Relaxed structures: amorphous SiO2/HfO2 with an oxide layer of 50% Pr and 50% V

Each slab has the added oxide between SiO2 below and HfO2 above. Learned potentials melted, quenched and relaxed it. DFT then relaxed only its middle, for up to 12 steps.

A slab (Hf24O112Pr4Si24V4), relaxed in r2SCAN:
168
Lattice="10.5 0 0 0 10.5 0 0 0 30" pbc="T T F"
O 7.251 0.693 5.442
O 4.544 0.043 5.525
O 0.292 7.362 5.472
O 1.915 9.595 5.597
O 9.718 9.804 5.557
O 3.735 7.748 5.667
O 5.562 2.706 5.915
O 0.119 4.393 5.89
Si 0.486 8.895 6.042
Si 3.477 9.357 6.047
Si 5.759 1.071 6.079
Si 8.717 0.44 6.173
O 9.642 1.796 6.172
O 4.323 5.068 6.172
Si 0.344 5.976 6.369
Si 3.5 6.407 6.629
Si 5.507 4.121 6.787
O 1.92 6.02 6.846
Si 10.071 3.192 6.884
O 6.832 5.11 6.919
O 9.479 6.137 7.298
O 8.721 3.647 7.649
O 8.28 10.356 7.645
O 5.866 0.78 7.675
O 0.529 8.757 7.676
O 3.595 9.379 7.676
Si 8.234 5.179 7.786
O 0.654 3.058 8.1
O 4.152 6.838 8.056
O 6.113 8.684 8.061
O 5.189 3.599 8.295
Si 6.819 10.139 8.328
Si 4.563 8.34 8.48
O 0.574 0.648 8.672
Si 0.458 9.596 9.048
O 8.025 5.915 9.201
Si 0.761 2.068 9.396
Si 5.311 3.943 9.869
O 1.586 8.851 9.941
O 6.594 10.229 9.937
O 9.675 9.579 10.025
O 2.156 2.079 10.166
O 4.833 5.483 10.156
O 4.626 8.256 10.206
O 6.862 3.791 10.301
O 10.059 2.288 10.453
Si 8.675 6.633 10.511
O 10.311 6.869 10.502
O 4.106 0.313 10.558
O 4.46 2.932 10.747
O 7.884 8.052 10.696
O 2.512 6.639 10.787
Si 5.32 9.839 10.926
Si 4.101 6.638 10.98
Si 1.212 7.627 10.964
Si 3.438 1.731 11.111
Si 8.617 9.45 11.236
O 8.317 0.557 11.593
O 8.28 5.603 11.69
Si 9.323 1.838 11.828
Si 7.439 4.224 11.765
O 8.375 3.044 12.296
O 1.136 8.225 12.441
O 5.823 9.632 12.384
O 4.557 6.548 12.507
O 3.212 1.61 12.665
O 6.154 4.404 12.706
O 8.912 9.017 12.762
O 10.403 1.491 12.981
Si 5.159 5.373 13.536
O 10.248 6.205 13.637
O 1.331 3.805 13.709
Hf 10.342 8.165 13.942
Pr 7.139 10.285 14.234
O 4.101 4.557 14.358
V 0.186 4.753 14.449
O 6.199 6.261 14.46
Si 10.155 1.171 14.581
Pr 3.067 2.505 14.71
O 10.427 10.057 14.791
O 8.601 1.33 14.897
O 9.272 3.969 14.861
O 5.726 1.631 15.071
O 8.337 8.011 15.069
O 0.835 1.626 15.629
V 6.915 7.293 15.619
O 0.872 8.05 15.701
O 5.842 8.679 15.77
O 2.961 10.004 16.001
O 0.733 5.182 16.069
Hf 1.014 10.027 16.633
V 5.9 1.904 16.732
O 7.155 6.43 17.024
Hf 4.229 8.949 16.991
O 4.191 2.173 17.117
O 6.9 3.162 17.208
Pr 9.069 4.498 17.172
Hf 1.275 6.809 17.21
O 3.389 7.171 17.207
O 6.682 0.397 17.312
O 9.758 0.051 17.821
O 10.03 6.542 18.13
O 1.431 8.648 18.195
O 1.73 0.627 18.301
O 4.356 10.211 18.519
O 2.067 5.467 18.581
O 10.419 3.561 18.795
O 5.351 7.882 18.826
Hf 7.928 10.303 18.782
O 5.395 5.328 18.975
O 7.952 8.235 18.995
Hf 0.085 1.585 19.082
Hf 3.548 1.585 19.061
V 6.644 6.495 19.118
O 7.975 5.264 19.15
Hf 3.705 6.453 19.225
O 8.495 1.659 19.411
O 5.166 2.386 19.677
O 1.994 2.552 19.899
Hf 9.309 6.977 19.932
Pr 7.081 3.25 20.232
Hf 1.434 4.414 20.212
Hf 1.559 9.417 20.159
O 3.229 8.101 20.3
Hf 4.929 9.369 20.314
O 6.664 10.383 20.43
O 0.112 8.197 20.53
O 3.359 0.2 20.72
O 0.18 0.412 20.668
O 3.194 5.345 20.783
O 10.322 5.45 20.802
O 6.805 6.64 20.775
O 1.582 4.212 22.4
O 5.081 4.21 22.398
O 8.579 4.213 22.401
O 1.583 9.463 22.397
O 5.08 9.459 22.399
O 8.579 9.462 22.396
O 1.582 1.489 22.593
O 5.081 1.486 22.594
O 8.58 1.488 22.592
O 1.58 6.737 22.591
O 5.081 6.735 22.593
O 8.58 6.737 22.593
Hf 3.33 0.372 22.884
Hf 6.83 0.372 22.884
Hf 10.331 0.375 22.88
Hf 3.329 5.621 22.882
Hf 6.83 5.621 22.884
Hf 10.33 5.623 22.884
Hf 1.582 2.958 23.984
Hf 5.081 2.957 23.982
Hf 8.581 2.957 23.984
Hf 1.582 8.208 23.98
Hf 5.081 8.205 23.982
Hf 8.581 8.208 23.98
O 10.33 9.501 24.35
O 3.331 1.808 24.411
O 6.831 1.808 24.41
O 10.331 1.809 24.408
O 3.331 4.249 24.355
O 6.828 4.248 24.356
O 10.33 4.251 24.357
O 3.33 7.057 24.407
O 6.831 7.058 24.409
O 10.331 7.06 24.408
O 3.33 9.498 24.356
O 6.831 9.499 24.355

A slab (Hf24O112Pr4Si24V4), relaxed in r2SCAN:
168
Lattice="10.5 0 0 0 10.5 0 0 0 30" pbc="T T F"
O 6.674 5.241 5.364
O 9.338 4.465 5.505
O 5.724 2.921 5.608
O 8.583 6.984 5.594
O 5.652 0.36 5.738
O 3.814 4.537 5.819
O 0.122 8.522 5.836
O 7.84 9.416 5.832
O 0.932 2.723 5.881
Si 8.158 5.497 5.994
O 5.369 8.294 5.984
O 1.144 0.239 6.079
Si 5.435 4.437 6.063
O 3.397 1.702 6.171
O 3.029 6.829 6.2
Si 9.041 8.372 6.25
Si 5.002 1.686 6.354
Si 6.322 9.556 6.398
Si 0.051 3.935 6.459
Si 1.845 1.586 6.581
O 1.177 5.092 6.681
O 2.973 9.179 6.725
Si 1.333 9.261 6.683
Si 2.759 5.348 6.782
Si 4.019 7.942 6.816
O 5.596 4.886 7.625
O 8.157 5.403 7.621
O 5.412 1.902 7.899
O 9.838 3.473 7.853
O 8.956 8.503 7.872
O 6.14 9.698 8.016
O 1.737 1.59 8.201
O 0.969 8.95 8.239
O 4.577 7.365 8.253
O 3.217 5.222 8.365
Si 8.679 4.283 8.672
Si 4.744 5.787 8.678
O 9.903 0.354 8.934
Si 9.995 9.21 8.884
O 7.448 3.324 9.13
Si 0.546 1.451 9.305
Si 6.226 2.29 9.253
Si 6.343 9.915 9.587
O 6.87 0.928 9.778
O 9.146 4.726 10.174
O 5.09 5.654 10.211
O 10.134 8.542 10.311
O 7.464 8.949 10.258
O 5.263 2.981 10.38
O 4.971 9.756 10.394
O 0.619 2.138 10.654
Si 5.416 4.399 11.209
Si 8.466 4.188 11.601
O 8.26 2.552 11.672
O 6.92 4.71 11.665
Si 10.381 8.396 11.912
Si 7.612 8.976 11.897
O 3.625 8.22 11.957
Si 4.762 9.31 11.968
O 7.942 0.014 12.273
O 0.821 7.22 12.347
O 4.312 4.341 12.373
O 0.4 9.896 12.379
O 8.846 8.123 12.462
O 6.176 8.582 12.494
Si 8.322 1.439 12.818
Pr 2.848 6.398 12.831
O 4.593 0.123 12.88
O 9.211 4.601 12.948
Si 0.628 0.607 13.418
O 1.908 1.525 13.381
Pr 4.01 2.166 13.466
O 9.762 1.505 13.578
O 7.294 1.787 14.077
O 4.663 6.658 14.517
O 2.59 8.318 14.525
O 1.593 4.917 14.603
O 6.601 4.623 14.703
O 0.678 10.323 14.909
Pr 8.688 4.043 15.008
Si 5.33 5.382 15.257
O 4.109 4.236 15.414
V 1.488 8.954 15.53
O 5.035 1.54 15.594
V 6.641 1.203 15.694
O 0.207 7.733 15.889
V 2.457 4.647 15.967
Pr 4.71 8.282 16.249
O 6.747 10.069 16.217
O 8.511 6.144 16.487
O 7.499 2.381 16.658
O 5.684 6.127 16.697
O 1.766 3.283 16.79
O 2.599 6.171 16.759
O 2.516 9.478 16.788
V 9.843 6.948 17.16
O 0.182 5.66 17.9
Hf 6.974 5.899 18.259
O 6.313 8.034 18.331
O 8.964 7.984 18.312
O 5.939 4.148 18.363
O 0.979 0.865 18.498
O 3.488 0.914 18.544
O 6.191 0.874 18.543
O 3.627 7.95 18.527
O 8.701 0.899 18.6
O 8.438 4.413 18.554
O 1.022 8.024 18.57
Hf 2.22 2.535 18.654
O 3.125 4.444 18.732
Hf 7.346 2.614 18.824
Hf 2.243 6.34 18.838
Hf 7.389 9.743 18.818
Hf 2.164 9.743 18.902
O 0.613 2.976 19.797
Hf 10.084 1.019 20
Hf 4.709 4.349 20.029
Hf 9.846 4.614 20.038
O 5.928 6.092 19.988
Hf 4.821 0.916 20.074
Hf 4.938 7.905 20.068
Hf 10.11 7.957 20.13
O 5.934 2.658 20.346
O 0.766 6.118 20.284
O 6.001 9.652 20.315
O 8.654 9.582 20.448
O 0.69 9.741 20.369
O 3.389 2.613 20.479
O 8.679 2.704 20.498
O 3.478 6.273 20.51
O 8.701 6.306 20.488
O 3.453 9.668 20.507
O 4.575 0.937 22.165
O 9.827 0.945 22.169
O 4.569 4.44 22.16
O 9.82 4.454 22.166
O 4.577 7.935 22.167
O 9.829 7.959 22.176
O 2.046 0.943 22.361
O 7.296 0.944 22.365
O 2.04 4.443 22.352
O 7.293 4.449 22.359
O 2.047 7.946 22.364
O 7.298 7.948 22.371
Hf 3.156 2.694 22.641
Hf 8.406 2.699 22.646
Hf 3.16 6.192 22.643
Hf 3.162 9.694 22.648
Hf 8.411 6.198 22.655
Hf 8.415 9.698 22.66
Hf 0.572 4.447 23.749
Hf 5.818 4.442 23.748
Hf 0.573 0.947 23.754
Hf 5.822 0.941 23.752
Hf 0.578 7.948 23.759
Hf 5.823 7.941 23.756
O 4.521 2.693 24.118
O 9.772 2.706 24.12
O 4.525 6.186 24.121
O 9.78 6.202 24.129
O 4.526 9.69 24.125
O 9.778 9.706 24.14
O 1.716 2.697 24.171
O 6.963 2.695 24.171
O 1.722 6.193 24.17
O 6.968 6.191 24.18
O 1.721 9.698 24.176
O 6.968 9.695 24.182

A slab (Hf24O112Pr4Si24V4), relaxed in r2SCAN:
168
Lattice="10.5 0 0 0 10.5 0 0 0 30" pbc="T T F"
O 9.456 5.36 5.43
O 4.896 7.964 5.425
O 6.75 5.894 5.451
O 4.37 0.25 5.726
O 0.571 7.324 5.726
O 1.628 4.806 5.812
O 2.514 9.02 5.827
O 4.18 5.397 5.883
Si 5.356 6.507 6.044
Si 4.083 9.208 6.15
O 6.089 2.103 6.192
O 3.513 2.834 6.171
Si 0.357 5.767 6.165
O 0.042 10.028 6.18
Si 8.049 5.33 6.256
Si 1.043 8.726 6.386
Si 4.574 1.642 6.544
Si 3.06 4.377 6.484
O 7.927 3.803 6.765
O 8.487 1.21 6.961
Si 7.349 2.369 7.173
Si 9.803 0.37 7.384
O 8.207 6.273 7.577
O 5.62 6.753 7.627
O 4.476 9.098 7.73
O 0.142 5.611 7.786
O 1.114 8.47 7.978
O 4.504 1.344 8.148
O 0.369 1.413 8.088
O 2.906 4.525 8.108
O 9.441 9.755 8.512
Si 4.758 7.742 8.565
O 6.78 2.412 8.709
Si 9.351 6.058 8.691
O 3.315 7.041 8.731
Si 0.017 8.71 9.136
Si 3.248 5.536 9.302
Si 5.47 1.717 9.364
O 9.64 7.399 9.482
Si 0.564 1.657 9.743
O 8.983 4.903 9.752
O 5.589 7.795 9.941
O 4.7 5.322 9.984
O 1.027 3.164 10.129
O 5.843 0.363 10.167
O 1.752 0.73 10.355
O 4.801 2.774 10.363
O 2.216 5.355 10.529
O 9.678 1.453 10.609
O 0.673 8.99 10.565
Si 5.499 6.422 10.852
Si 8.243 4.907 11.183
O 6.921 5.793 11.152
Si 1.811 3.983 11.269
O 3.206 9.169 11.329
Si 1.738 9.923 11.358
O 8.112 3.367 11.629
Si 6.026 0.322 11.778
Si 8.721 1.872 11.86
Si 4.582 2.865 11.981
O 7.553 0.777 12.068
O 2.932 3.12 12.08
O 4.67 6.961 12.135
O 9.111 5.816 12.243
Si 4.26 8.525 12.376
O 5.666 9.369 12.391
O 4.981 1.353 12.452
O 0.932 4.448 12.571
O 5.359 4.021 12.725
O 1.308 10.219 12.86
O 9.485 1.951 13.297
V 10.46 5.758 13.306
O 0.595 7.222 13.603
O 3.629 8.53 13.867
Si 9.514 1.214 14.75
O 4.096 2.392 14.684
Pr 1.997 3.272 14.726
O 9.072 10.121 14.729
O 9.995 5.009 14.76
Pr 5.277 4.5 14.963
Pr 1.07 9.422 14.952
O 3.178 5.04 15.073
O 0.521 1.307 15.335
Hf 4.449 8.717 15.622
O 8.529 1.72 15.947
O 5.48 7.005 15.911
O 3.14 10.242 15.906
O 5.841 10.175 15.954
O 7.617 5.453 16.086
Hf 4.356 1.352 16.294
O 10.098 7.077 16.393
V 9.333 5.547 16.452
Hf 7.902 10.177 16.482
O 5.839 2.72 16.811
O 2.946 7.878 16.838
O 2.767 2.486 16.984
O 10.146 4.297 17.212
O 7.613 8.362 17.294
O 9.83 9.787 17.332
Hf 6.6 6.652 17.497
Pr 9.857 2.061 18.044
O 7.682 0.772 18.289
O 8.605 6.21 18.279
Hf 9.861 8.049 18.312
O 4.564 1.082 18.453
O 4.639 6.792 18.502
V 2.993 7.49 18.473
O 1.345 0.918 18.635
O 6.307 4.798 18.584
O 1.26 6.9 18.634
Hf 6.309 2.579 18.72
O 2.944 4.66 18.848
Hf 2.815 2.606 18.927
O 3.308 8.955 19.249
O 8.181 3.263 19.401
O 0.959 3.338 19.574
O 0.734 9.142 19.71
O 4.697 3.225 19.822
O 8.787 8.526 19.844
O 6.126 9.155 19.802
Hf 4.656 5.235 19.958
Hf 8.086 5.166 19.99
Hf 1.26 5.269 19.985
Hf 4.633 10.361 20.047
V 1.014 0.174 20.144
Hf 7.804 10.159 20.062
O 9.869 0.835 20.415
O 6.302 1.158 20.54
O 9.899 5.964 20.509
O 2.797 1.004 20.571
O 6.433 6.192 20.599
O 2.945 6.366 20.585
O 1.116 5.103 22.182
O 4.623 5.104 22.184
O 8.117 5.1 22.186
O 1.116 10.353 22.182
O 4.626 10.353 22.183
O 8.117 10.351 22.186
O 1.115 2.376 22.375
O 4.618 2.378 22.377
O 8.115 2.376 22.383
O 1.118 7.628 22.374
O 4.62 7.628 22.378
O 8.118 7.627 22.38
Hf 2.868 1.264 22.666
Hf 6.367 1.26 22.671
Hf 9.865 1.261 22.669
Hf 2.868 6.514 22.666
Hf 6.369 6.511 22.67
Hf 9.867 6.512 22.668
Hf 1.117 3.848 23.764
Hf 4.618 3.847 23.766
Hf 8.117 3.847 23.769
Hf 1.119 9.098 23.765
Hf 4.621 9.098 23.767
Hf 8.12 9.097 23.769
O 2.866 5.14 24.136
O 6.367 5.138 24.143
O 9.866 5.139 24.14
O 2.869 10.39 24.135
O 6.368 10.387 24.145
O 9.868 10.389 24.141
O 2.866 2.7 24.19
O 6.364 2.697 24.196
O 9.868 2.699 24.193
O 2.869 7.95 24.191
O 6.369 7.946 24.195
O 9.871 7.949 24.192

A slab (Hf24O112Pr4Si24V4), relaxed in r2SCAN:
168
Lattice="10.5 0 0 0 10.5 0 0 0 30" pbc="T T F"
O 3.771 7.743 5.41
O 9.585 5.311 5.513
O 9.465 2.635 5.636
O 9.933 0.17 5.688
O 1.26 6.575 5.687
O 5.697 9.625 5.691
O 1.648 9.165 5.788
O 7.476 1.032 6.051
Si 2.315 7.725 6.106
O 9.752 8.157 6.066
O 6.062 6.858 6.181
Si 5.131 8.196 6.197
Si 10.224 6.617 6.252
Si 9.016 1.282 6.404
O 4.958 1.707 6.387
Si 9.757 3.975 6.442
Si 0.182 9.459 6.404
Si 6.038 0.501 6.513
O 5.662 4.224 6.755
O 0.708 3.971 7.159
Si 4.71 3.021 7.325
O 3.136 3.356 7.353
Si 5.891 5.716 7.355
O 8.655 4.036 7.63
O 2.402 7.455 7.716
O 9.818 6.382 7.823
O 4.741 8.423 7.768
O 9.345 1.273 8.025
O 0.458 9.829 7.98
O 6.136 0.165 8.073
Si 1.774 3.389 8.224
O 4.539 5.926 8.247
O 7.151 5.95 8.344
Si 8.667 5.42 8.464
Si 3.788 7.325 8.523
O 1.317 1.88 8.655
Si 0.189 0.711 8.814
O 5.104 2.772 8.87
Si 5.838 1.297 9.311
O 1.983 4.234 9.579
O 7.284 1.873 9.876
O 9.128 5.25 10.007
O 3.489 7.559 10.09
O 10.408 0.434 10.344
O 5.067 0.66 10.544
Si 2.057 3.842 11.145
Si 7.554 2.226 11.402
Si 9.522 4.702 11.447
O 2.215 2.296 11.546
Si 2.84 7.961 11.5
O 8.834 3.227 11.628
O 0.559 4.255 11.74
O 2.521 9.458 11.739
O 3.189 4.747 11.857
O 6.297 3.005 12.094
O 8.133 0.904 12.194
O 1.801 6.877 12.16
Pr 0.14 1.438 12.281
Pr 3.821 0.665 12.427
O 9.068 5.765 12.57
O 6.557 6.601 12.684
O 4.043 7.237 12.655
O 5.732 9.171 12.72
Si 2.92 5.928 12.924
Si 8.016 6.651 13.4
Si 5.506 7.67 13.374
Hf 7.319 10.077 13.45
Si 5.635 2.794 13.57
O 8.319 8.235 13.667
O 4.057 2.765 13.797
O 6.099 1.257 13.868
O 1.036 0.122 14.004
O 3.014 5.502 14.415
O 6.058 4.078 14.492
O 9.828 1.867 14.593
O 4.03 10.458 14.805
O 7.902 5.943 14.915
O 5.718 7.678 14.94
O 0.231 6.41 15.241
O 7.043 10.13 15.408
V 0.311 0.344 15.523
Si 7.064 4.707 15.604
V 5.307 0.284 15.778
O 9.9 9.499 15.848
Si 9.409 2.677 15.947
Pr 3.868 4.048 15.934
O 8.007 3.473 15.992
O 0.002 3.864 16.181
Pr 7.724 8.129 16.351
O 5.365 1.835 16.519
O 1.663 0.696 16.596
V 0.326 5.573 16.573
O 6.043 5.202 16.755
O 9.453 1.383 16.906
O 2.056 5.399 16.942
O 5.107 9.888 17.247
O 9.293 6.176 17.444
O 4.013 4.459 18.439
O 7.036 7.356 18.448
O 7.595 9.949 18.405
O 0.915 7.308 18.515
Hf 2.015 0.744 18.626
Hf 5.841 0.747 18.636
O 7.46 1.998 18.648
O 0.382 10.017 18.638
O 3.915 1.618 18.682
O 0.522 2.074 18.715
O 4.037 7.043 18.684
Hf 5.707 5.77 18.825
Hf 9.213 0.655 18.88
O 7.665 4.838 18.871
O 0.319 4.853 18.863
Hf 2.33 5.863 18.927
V 9.213 5.617 19.185
O 2.508 9.597 19.823
Hf 0.607 8.526 19.99
Hf 7.379 8.548 20.022
O 5.599 9.649 20.009
Hf 3.979 3.105 20.109
Hf 7.455 3.224 20.218
Hf 0.549 3.278 20.25
Hf 4.038 8.352 20.215
O 5.696 4.334 20.301
O 2.31 4.36 20.344
O 9.193 6.933 20.345
O 9.192 9.454 20.302
O 2.209 1.82 20.605
O 5.743 1.815 20.564
O 9.211 1.783 20.607
O 9.243 4.318 20.559
O 5.774 7.065 20.627
O 2.278 7.123 20.665
O 0.485 2.937 22.263
O 3.991 2.936 22.257
O 7.489 2.938 22.26
O 0.49 8.188 22.273
O 3.992 8.189 22.273
O 7.493 8.191 22.275
O 0.489 0.41 22.461
O 3.99 0.409 22.46
O 7.49 0.41 22.468
O 0.491 5.662 22.461
O 3.991 5.662 22.456
O 7.49 5.665 22.462
Hf 2.24 1.526 22.743
Hf 5.739 1.525 22.745
Hf 9.239 1.528 22.749
Hf 2.241 6.779 22.754
Hf 5.74 6.78 22.753
Hf 9.241 6.78 22.755
Hf 0.489 4.191 23.847
Hf 3.99 4.189 23.842
Hf 7.488 4.189 23.845
Hf 0.49 9.444 23.856
Hf 3.989 9.444 23.857
Hf 7.49 9.442 23.86
O 2.241 2.898 24.213
O 5.739 2.895 24.214
O 9.236 2.897 24.22
O 2.24 8.15 24.227
O 5.741 8.147 24.229
O 9.243 8.15 24.23
O 2.24 0.093 24.278
O 5.736 0.091 24.281
O 9.241 0.093 24.282
O 2.241 5.338 24.275
O 5.737 5.337 24.274
O 9.239 5.338 24.275

A slab (Hf24O112Pr4Si24V4), relaxed in r2SCAN:
168
Lattice="10.5 0 0 0 10.5 0 0 0 30" pbc="T T F"
O 0.125 0.099 5.384
O 0.422 7.996 5.441
O 2.744 9.601 5.59
O 8.546 9.056 5.687
O 8.246 1.367 5.808
Si 1.164 9.407 5.849
O 7.656 3.997 5.992
O 8.871 6.288 5.951
Si 9.131 0.048 6.09
Si 9.46 7.758 6.171
O 4.395 0.877 6.54
O 6.388 6.367 6.527
O 4.925 8.612 6.605
Si 7.702 5.45 6.727
Si 7.792 2.586 6.798
Si 3.871 9.848 6.775
O 3.899 6.18 7.248
Si 5.206 7.167 7.288
O 3.931 3.467 7.352
O 6.352 2.299 7.451
O 1.158 9.436 7.461
Si 4.771 2.083 7.583
O 9.299 10.493 7.72
O 9.624 7.905 7.807
O 8.867 2.793 8.009
Si 3.706 4.853 8.183
O 7.91 5.144 8.332
Si 10.282 9.322 8.267
O 3.472 9.816 8.363
O 2.251 5.004 8.882
O 5.641 7.363 8.853
O 4.45 1.598 9.097
Si 8.786 3.986 9.12
O 10.24 4.617 9.386
O 4.737 5.026 9.44
Si 3.911 0.193 9.628
O 10.379 9.27 9.861
Si 1.205 4.598 10.029
Si 5.019 6.507 10.129
O 2.665 0.608 10.54
O 8.253 3.466 10.523
O 5.016 9.884 10.486
O 1.437 3.07 10.601
O 3.542 7.115 10.672
O 1.293 5.796 11.13
Si 1.691 1.641 11.307
O 6.026 6.467 11.348
Si 0.215 9.542 11.407
O 0.439 0.65 11.521
Si 2.253 7.003 11.648
O 1.4 8.456 11.813
Si 8.108 2.995 12.048
O 8.367 1.402 12.122
Si 5.301 9.932 12.069
O 6.593 3.306 12.398
O 9.433 9.417 12.433
O 6.901 9.705 12.362
O 4.845 0.95 12.503
O 4.023 3.574 12.669
O 2.224 1.878 12.816
Si 8.258 10.483 12.846
O 4.568 8.851 12.951
O 9.089 3.756 13.085
O 2.659 6.651 13.206
Si 5.458 3.825 13.385
Pr 6.56 7.132 13.414
V 3.823 1.895 13.51
O 0.749 4.945 13.847
O 8.893 6.353 13.933
Si 9.642 4.946 14.034
O 5.88 5.11 14.204
O 8.11 0.243 14.45
Si 1.986 5.779 14.496
O 5.128 2.704 14.568
O 0.654 0.759 14.803
Pr 3.026 8.751 14.757
O 3.448 0.804 14.851
O 4.853 7.467 15.222
O 3.029 4.939 15.337
O 1.373 7.036 15.384
O 7.66 8.342 15.399
O 9.506 4.666 15.698
Si 8.148 9.882 15.823
O 7.376 3.14 16.316
V 0.588 0.699 16.376
Pr 5.018 4.374 16.441
Pr 9.699 7.215 16.352
O 9.654 9.736 16.377
O 4.401 9.674 16.584
Hf 5.948 8.164 16.659
O 1.73 9.817 16.728
V 3.662 0.795 16.751
O 2.071 1.895 16.826
O 9.851 2.089 16.792
V 8.837 3.489 16.871
O 4.761 1.935 16.977
O 6.542 6.209 16.955
O 7.025 10.051 16.988
O 8.61 4.435 18.382
O 0.646 7.593 18.376
O 0.728 4.269 18.545
O 3.247 4.404 18.524
O 8.545 7.461 18.467
O 3.306 0.473 18.575
O 0.837 0.773 18.724
O 3.166 7.684 18.679
O 5.986 8.071 18.693
O 8.663 0.641 18.769
Hf 1.888 2.605 18.836
O 5.909 4.266 18.786
Hf 7.061 5.984 18.938
Hf 1.811 9.374 18.851
Hf 1.844 5.994 19.019
Hf 7.089 10.053 19.145
O 6.014 1.193 19.369
Hf 4.496 4.409 20.141
Hf 9.696 7.695 20.126
Hf 9.875 0.817 20.219
Hf 9.733 4.161 20.201
Hf 4.533 7.857 20.209
Hf 4.417 0.651 20.264
O 0.371 9.364 20.266
O 0.592 2.579 20.401
O 0.413 6.007 20.418
O 5.625 6.149 20.399
O 3.383 2.545 20.458
O 8.367 5.914 20.618
O 3.111 5.954 20.637
O 3.044 9.465 20.616
O 5.594 9.531 20.61
O 8.574 2.559 20.714
O 8.346 9.38 20.662
O 4.298 0.739 22.314
O 9.551 0.74 22.326
O 4.299 4.246 22.319
O 9.55 4.242 22.327
O 4.298 7.738 22.316
O 9.551 7.737 22.326
O 1.772 0.738 22.512
O 7.023 0.74 22.516
O 1.769 4.242 22.506
O 7.024 4.24 22.516
O 1.768 7.736 22.512
O 7.023 7.74 22.518
Hf 2.888 2.491 22.794
Hf 8.141 2.49 22.806
Hf 2.889 5.99 22.799
Hf 8.141 5.992 22.81
Hf 2.886 9.488 22.796
Hf 8.139 9.49 22.808
Hf 0.306 0.738 23.907
Hf 5.549 0.738 23.901
Hf 0.307 4.239 23.908
Hf 5.553 4.24 23.904
Hf 0.304 7.737 23.91
Hf 5.548 7.739 23.904
O 1.453 2.492 24.323
O 4.256 2.491 24.268
O 6.697 2.49 24.328
O 9.51 2.49 24.281
O 1.453 5.985 24.33
O 4.254 5.998 24.277
O 6.696 5.988 24.332
O 9.508 5.995 24.287
O 1.454 9.486 24.329
O 4.255 9.491 24.269
O 6.697 9.49 24.332
O 9.512 9.491 24.279
